Relaxed structures: F-43m InAs(111)A on Fm-3m BaF2(111)

4 cells of InAs(111)A on 4 of BaF2(111), with [1-10] along [10-1]; the film is strained by +1.1% and +1.1% in the plane and −0.7% along its normal. The learned potential PET-MAD placed the film on the substrate, for up to three pairs of terminations. DFT then relaxed up to 6 Å on each side of the interface, with the rest of the substrate held and the rest of the film rigid, and the same atoms of each slab alone.

The interface (28 As, 24 Ba, 48 F and 28 In atoms), relaxed in r2SCAN+rVV10:
128
Lattice="8.7048 0 0 -4.3524 7.5386 0 0 0 57.6" pbc="T T F"
F -2.176 3.768 6.528
F 2.177 3.768 6.528
F -4.352 7.537 6.528
F 0.001 7.537 6.528
Ba 2.173 1.251 7.353
Ba 6.526 1.251 7.353
Ba -0.003 5.02 7.353
Ba 4.349 5.02 7.353
F -0.001 2.509 8.261
F 4.352 2.509 8.261
F -2.177 6.278 8.261
F 2.175 6.278 8.261
F 2.177 1.258 9.998
F 6.529 1.258 9.998
F 0.001 5.028 9.998
F 4.353 5.028 9.998
Ba -0.005 2.512 10.907
Ba 4.348 2.512 10.907
Ba -2.181 6.282 10.907
Ba 2.172 6.282 10.907
F 0 0 11.808
F 4.352 0 11.808
F -2.176 3.769 11.808
F 2.176 3.769 11.808
F 0 2.513 13.585
F 4.352 2.513 13.585
F -2.176 6.282 13.585
F 2.176 6.282 13.585
Ba 0 0 14.474
Ba 4.352 0 14.474
Ba -2.176 3.769 14.474
Ba 2.176 3.769 14.474
F 2.176 1.256 15.362
F 6.529 1.256 15.362
F 0 5.026 15.362
F 4.352 5.026 15.362
F 0 0 17.139
F 4.352 0 17.139
F -2.176 3.769 17.139
F 2.176 3.769 17.139
Ba 2.176 1.256 18.027
Ba 6.529 1.256 18.027
Ba 0 5.026 18.027
Ba 4.352 5.026 18.027
F 0 2.513 18.916
F 4.352 2.513 18.916
F -2.176 6.282 18.916
F 2.176 6.282 18.916
F 2.176 1.256 20.693
F 6.529 1.256 20.693
F 0 5.026 20.693
F 4.352 5.026 20.693
Ba -0.003 2.514 21.586
Ba 4.355 2.515 21.586
Ba -2.177 6.279 21.586
Ba 2.175 6.282 21.59
F 0.001 0.001 22.489
F 4.35 0.001 22.488
F -2.176 3.769 22.486
F 2.176 3.768 22.489
F -0.068 2.553 24.247
F 4.42 2.553 24.247
F -2.177 6.205 24.247
F 2.175 6.283 24.254
Ba 0.025 0.016 25.136
Ba 4.324 0.017 25.134
Ba 2.176 3.74 25.136
Ba -2.176 3.77 25.165
F 2.174 1.258 25.515
F 6.526 1.236 26.078
F 0.017 5.039 26.078
F 4.335 5.037 26.077
In 6.521 1.071 28.396
In 0.158 5.127 28.396
In 4.21 5.11 28.395
As 0.263 0.143 28.631
As 4.06 0.17 28.626
As 2.185 3.472 28.63
As -2.164 3.764 28.697
In 0.014 0.001 31.279
In 4.339 0.008 31.273
In 2.183 3.758 31.278
In -2.167 3.765 31.363
As 2.175 6.283 32.143
As 0.015 2.505 32.169
As 4.352 2.509 32.169
As -2.173 6.286 32.17
In 0.017 2.504 34.801
In 4.37 2.504 34.801
In -2.159 6.273 34.801
In 2.194 6.273 34.801
As 2.193 1.247 35.653
As 6.546 1.247 35.653
As 0.017 5.016 35.653
As 4.37 5.016 35.653
In 2.194 1.247 38.292
In 6.546 1.247 38.292
In 0.017 5.017 38.292
In 4.37 5.017 38.292
As -2.159 3.76 39.144
As 2.193 3.76 39.144
As -4.335 7.529 39.144
As 0.017 7.529 39.144
In -2.159 3.76 41.783
In 2.194 3.76 41.783
In -4.335 7.53 41.783
In 0.017 7.53 41.783
As 0.017 2.504 42.636
As 4.37 2.504 42.636
As -2.159 6.273 42.636
As 2.193 6.273 42.636
In 0.017 2.504 45.275
In 4.37 2.504 45.275
In -2.159 6.273 45.275
In 2.194 6.273 45.275
As 0.017 5.016 45.75
As 2.199 1.25 46.214
As 6.541 1.25 46.213
As 4.372 5.009 46.215
In 0.03 5.015 48.24
In 2.064 1.166 48.912
In 6.676 1.164 48.916
In 4.373 5.158 48.915
As -2.028 3.825 49.581
As 2.075 3.823 49.592
As 0.018 7.382 49.587
As -4.332 7.523 50.062
In 0.016 5.012 51.078

The strained slab of F-43m InAs(111)A alone (28 As and 28 In atoms), relaxed in r2SCAN+rVV10:
56
Lattice="8.7048 0 0 -4.3524 7.5386 0 0 0 35.84" pbc="T T F"
As 0.268 0.144 6.709
As 4.063 0.172 6.705
In 6.524 1.056 6.654
As 2.189 3.47 6.708
In 0.178 5.138 6.654
In 4.193 5.122 6.657
As -2.163 3.768 6.752
In 0.014 0.005 9.38
In 4.338 0.011 9.376
In -2.171 3.769 9.442
In 2.18 3.755 9.38
As 0.008 2.509 10.284
As 4.351 2.513 10.284
As -2.175 6.287 10.285
As 2.174 6.284 10.267
In 0.001 2.509 12.916
In 4.354 2.509 12.916
In -2.175 6.278 12.916
In 2.178 6.278 12.916
As 2.178 1.252 13.768
As 6.53 1.252 13.768
As 0.001 5.021 13.768
As 4.354 5.021 13.768
In 2.178 1.252 16.407
In 6.53 1.252 16.407
In 0.001 5.021 16.407
In 4.354 5.021 16.407
As 2.178 3.765 17.259
As 6.53 3.765 17.259
As 0.001 7.534 17.259
As 4.354 7.534 17.259
In 2.178 3.765 19.898
In 6.53 3.765 19.898
In 0.002 7.534 19.898
In 4.354 7.534 19.898
As 0.001 2.508 20.75
As 4.354 2.508 20.75
As -2.175 6.278 20.75
As 2.178 6.278 20.75
In 0.001 2.509 23.39
In 4.354 2.509 23.39
In -2.175 6.278 23.39
In 2.178 6.278 23.39
As 0.001 5.021 23.865
As 2.183 1.254 24.328
As 6.525 1.255 24.328
As 4.356 5.014 24.33
In 0.014 5.02 26.355
In 2.048 1.171 27.026
In 6.66 1.168 27.031
In 4.357 5.163 27.029
As -2.044 3.83 27.696
As 2.059 3.828 27.707
As 0.002 7.387 27.702
As 4.356 7.527 28.177
In 0 5.016 29.193

The interface (28 As, 24 Ba, 48 F and 28 In atoms), relaxed in r2SCAN+rVV10:
128
Lattice="8.7048 0 0 -4.3524 7.5386 0 0 0 57.6" pbc="T T F"
F -2.176 3.768 6.772
F 2.177 3.768 6.772
F -4.352 7.537 6.772
F 0.001 7.537 6.772
Ba 2.173 1.251 7.597
Ba 6.526 1.251 7.597
Ba -0.003 5.02 7.597
Ba 4.349 5.02 7.597
F -0.001 2.509 8.505
F 4.352 2.509 8.505
F -2.177 6.278 8.505
F 2.175 6.278 8.505
F 2.177 1.258 10.242
F 6.529 1.258 10.242
F 0.001 5.028 10.242
F 4.353 5.028 10.242
Ba -0.005 2.512 11.151
Ba 4.348 2.512 11.151
Ba -2.181 6.282 11.151
Ba 2.172 6.282 11.151
F 0 0 12.052
F 4.352 0 12.052
F -2.176 3.769 12.052
F 2.176 3.769 12.052
F 0 2.513 13.829
F 4.352 2.513 13.829
F -2.176 6.282 13.829
F 2.176 6.282 13.829
Ba 0 0 14.718
Ba 4.352 0 14.718
Ba -2.176 3.769 14.718
Ba 2.176 3.769 14.718
F 2.176 1.256 15.606
F 6.529 1.256 15.606
F 0 5.026 15.606
F 4.352 5.026 15.606
F 0 0 17.383
F 4.352 0 17.383
F -2.176 3.769 17.383
F 2.176 3.769 17.383
Ba 2.176 1.256 18.271
Ba 6.529 1.256 18.271
Ba 0 5.026 18.271
Ba 4.352 5.026 18.271
F 0 2.513 19.16
F 4.352 2.513 19.16
F -2.176 6.282 19.16
F 2.176 6.282 19.16
F 2.176 1.256 20.937
F 6.529 1.256 20.937
F 0 5.026 20.937
F 4.352 5.026 20.937
Ba 0.002 2.514 21.813
Ba 4.356 2.524 21.844
Ba -2.181 6.273 21.837
Ba 2.184 6.275 21.832
F 0.003 0.004 22.743
F 2.174 3.766 22.749
F 0.003 7.537 22.739
F -2.164 3.763 22.753
F 0 2.553 24.417
F 4.376 2.651 24.502
F -2.237 6.189 24.49
F 2.251 6.208 24.482
Ba 4.358 0 25.345
Ba 0.008 0.028 25.376
Ba -2.119 3.738 25.423
Ba 2.151 3.746 25.406
F 2.247 1.213 25.903
F 6.459 1.192 26.032
F 0.025 5.18 26.327
F 4.369 5.018 26.668
As 0.063 2.408 27.788
In 4.437 4.969 28.895
In 0.014 4.758 28.969
In 1.978 1.351 29.248
In 6.778 1.355 29.155
As 4.373 2.42 29.401
As -2.091 6.284 29.418
As 2.205 6.238 29.477
As -1.082 3.167 30.937
In 0.983 1.917 31.715
In 4.418 2.495 32.17
In -2.147 6.194 32.18
In 2.249 6.205 32.184
As -2.107 3.701 33.053
As 2.245 3.701 33.053
As -4.284 7.471 33.053
As 0.069 7.471 33.053
In -2.107 3.701 35.693
In 2.245 3.701 35.693
In -4.284 7.471 35.693
In 0.069 7.471 35.693
As 2.245 1.188 36.545
As 6.598 1.188 36.545
As 0.069 4.958 36.545
As 4.421 4.958 36.545
In 2.245 1.189 39.184
In 6.597 1.189 39.184
In 0.069 4.958 39.184
In 4.421 4.958 39.184
As 0.069 2.445 40.036
As 4.421 2.445 40.036
As -2.107 6.214 40.036
As 2.245 6.214 40.036
In 0.069 2.445 42.675
In 4.421 2.445 42.675
In -2.107 6.214 42.675
In 2.245 6.214 42.675
As -2.107 3.701 43.527
As 2.245 3.701 43.527
As -4.284 7.471 43.527
As 0.069 7.471 43.527
In -2.119 3.707 46.166
In 2.263 3.708 46.166
In -4.28 7.453 46.167
In 0.069 7.469 46.153
As 2.228 1.2 47.029
As 6.62 1.197 47.023
As 0.072 4.933 47.023
As 4.426 4.956 46.99
In 2.679 0.941 49.614
In 6.174 0.942 49.613
In 4.424 4.96 49.623
In 0.07 5.466 49.606
As 4.425 2.509 50.761
As -2.158 6.184 50.764
As 2.302 6.182 50.766

The strained slab of F-43m InAs(111)A alone (28 As and 28 In atoms), relaxed in r2SCAN+rVV10:
56
Lattice="8.7048 0 0 -4.3524 7.5386 0 0 0 38.4" pbc="T T F"
As 2.601 3.528 7.164
In 2.59 1.286 8.819
In 0.67 4.647 8.821
In 4.536 4.659 8.821
As -1.751 6.04 9.412
In 6.928 1.037 9.853
As 0.433 2.285 10.037
As 2.597 6.037 10.033
As 4.73 2.299 10.054
In -1.762 6.051 12.288
In 0.406 2.276 12.648
In 2.591 6.061 12.645
In 4.777 2.276 12.659
As -1.762 3.539 13.418
As 2.59 3.539 13.418
As -3.938 7.308 13.418
As 0.414 7.308 13.418
In -1.762 3.539 16.057
In 2.59 3.539 16.057
In -3.938 7.308 16.057
In 0.414 7.308 16.057
As 2.59 1.026 16.909
As 6.943 1.026 16.909
As 0.414 4.795 16.909
As 4.766 4.795 16.909
In 2.59 1.026 19.549
In 6.943 1.026 19.549
In 0.414 4.795 19.549
In 4.766 4.795 19.549
As 0.414 2.282 20.401
As 4.766 2.282 20.401
As -1.762 6.051 20.401
As 2.59 6.051 20.401
In 0.414 2.282 23.04
In 4.766 2.282 23.04
In -1.762 6.051 23.04
In 2.59 6.051 23.04
As -1.762 3.539 23.892
As 2.59 3.539 23.892
As -3.938 7.308 23.892
As 0.414 7.308 23.892
In -1.774 3.544 26.53
In 2.608 3.546 26.53
In -3.935 7.29 26.531
In 0.414 7.307 26.517
As 2.574 1.037 27.393
As 6.965 1.034 27.388
As 0.418 4.771 27.387
As 4.771 4.793 27.355
In 3.024 0.778 29.979
In 6.519 0.779 29.978
In 4.769 4.797 29.988
In 0.415 5.303 29.971
As 4.77 2.346 31.126
As -1.812 6.022 31.128
As 2.647 6.019 31.131
